Relaxed crystal structures

ErNiSi2 (Cmcm), relaxed in r2SCAN:
{"group": "Cmcm", "cell": {"a": 3.924, "b": 16.399, "c": 3.92}, "sites": [["Er", "4c", 0, 0.1062, 0.25], ["Ni", "4c", 0, 0.3236, 0.25], ["Si", "4c", 0, 0.4601, 0.25], ["Si", "4c", 0, 0.7496, 0.25]]}

Er3NiAl3Si2 (P-62m), relaxed in r2SCAN:
{"group": "P-62m", "cell": {"a": 6.764, "c": 4.131}, "sites": [["Er", "3f", 0.5928, 0, 0], ["Al", "3g", 0.2328, 0, 0.5], ["Ni", "1a", 0, 0, 0], ["Si", "2d", "1/3", "2/3", 0.5]]}

Er3NiSi5 (P-62m), relaxed in r2SCAN:
{"group": "P-62m", "cell": {"a": 6.669, "c": 4.025}, "sites": [["Er", "3f", 0.6016, 0, 0], ["Si", "3g", 0.2312, 0, 0.5], ["Ni", "1a", 0, 0, 0], ["Si", "2d", "1/3", "2/3", 0.5]]}

Er3NiGa3Si2 (P-62m), relaxed in r2SCAN:
{"group": "P-62m", "cell": {"a": 6.76, "c": 4.105}, "sites": [["Er", "3f", 0.5959, 0, 0], ["Ga", "3g", 0.2357, 0, 0.5], ["Ni", "1a", 0, 0, 0], ["Si", "2d", "1/3", "2/3", 0.5]]}

Er3NiAl2Si3 (Amm2), relaxed in r2SCAN:
{"group": "Amm2", "cell": {"a": 4.072, "b": 11.635, "c": 6.789}, "sites": [["Ni", "2a", 0, 0, 0.005], ["Er", "2a", 0, 0, 0.5939], ["Er", "4d", 0, 0.2999, 0.7056], ["Si", "2b", 0.5, 0, 0.2224], ["Al", "4e", 0.5, 0.1166, 0.8826], ["Si", "4e", 0.5, 0.3325, 0.0014]]}

Er3Ni2Al2Si2 (Amm2), relaxed in r2SCAN:
{"group": "Amm2", "cell": {"a": 4.206, "b": 11.404, "c": 6.594}, "sites": [["Ni", "2a", 0, 0, 0.005], ["Er", "2a", 0, 0, 0.6087], ["Er", "4d", 0, 0.2984, 0.73], ["Ni", "2b", 0.5, 0, 0.2744], ["Al", "4e", 0.5, 0.1151, 0.926], ["Si", "4e", 0.5, 0.3394, 0.0143]]}

Er3Ni2Al2Si2 (Amm2), relaxed in PBEsol:
{"group": "Amm2", "cell": {"a": 4.187, "b": 11.344, "c": 6.527}, "sites": [["Ni", "2a", 0, 0, 0.0065], ["Er", "2a", 0, 0, 0.607], ["Er", "4d", 0, 0.2977, 0.7298], ["Ni", "2b", 0.5, 0, 0.2721], ["Al", "4e", 0.5, 0.1157, 0.9247], ["Si", "4e", 0.5, 0.3402, 0.0137]]}

Er3Ni3AlSi2 (Amm2), relaxed in r2SCAN:
{"group": "Amm2", "cell": {"a": 4.142, "b": 11.287, "c": 6.52}, "sites": [["Ni", "2a", 0, 0, 0.012], ["Er", "2a", 0, 0, 0.6121], ["Er", "4d", 0, 0.2955, 0.7042], ["Al", "2b", 0.5, 0, 0.2111], ["Ni", "4e", 0.5, 0.1192, 0.8756], ["Si", "4e", 0.5, 0.3284, 0.0042]]}

Er3Ni2Ga2Si2 (Amm2), relaxed in r2SCAN:
{"group": "Amm2", "cell": {"a": 4.177, "b": 11.368, "c": 6.604}, "sites": [["Ni", "2a", 0, 0, 0.005], ["Er", "2a", 0, 0, 0.6103], ["Er", "4d", 0, 0.299, 0.7262], ["Ni", "2b", 0.5, 0, 0.2767], ["Ga", "4e", 0.5, 0.1164, 0.9226], ["Si", "4e", 0.5, 0.3407, 0.0107]]}

Er3Ni2Al2Si2 (Amm2), relaxed in r2SCAN:
{"group": "Amm2", "cell": {"a": 3.896, "b": 4.008, "c": 21.622}, "sites": [["Er", "2a", 0, 0, 0.11], ["Er", "2a", 0, 0, 0.7835], ["Er", "2a", 0, 0, 0.4576], ["Ni", "2b", 0.5, 0, 0.0093], ["Ni", "2b", 0.5, 0, 0.2311], ["Al", "2b", 0.5, 0, 0.6738], ["Al", "2b", 0.5, 0, 0.3401], ["Si", "2b", 0.5, 0, 0.5594], ["Si", "2b", 0.5, 0, 0.9052]]}

Er3Ni2Al2Si2 (Pm), relaxed in r2SCAN:
{"group": "Pm", "cell": {"a": 6.613, "b": 3.947, "c": 7.037, "beta": 119.78}, "sites": [["Si", "1a", 0, 0, 0], ["Er", "1a", 0.5262, 0, -0.0229], ["Er", "1a", -0.0248, 0, 0.5826], ["Er", "1a", 0.3933, 0, 0.4247], ["Ni", "1b", 0.1975, 0.5, 0.005], ["Al", "1b", -0.013, 0.5, 0.2445], ["Al", "1b", 0.7376, 0.5, 0.771], ["Ni", "1b", 0.3058, 0.5, 0.6501], ["Si", "1b", 0.6173, 0.5, 0.2989]]}
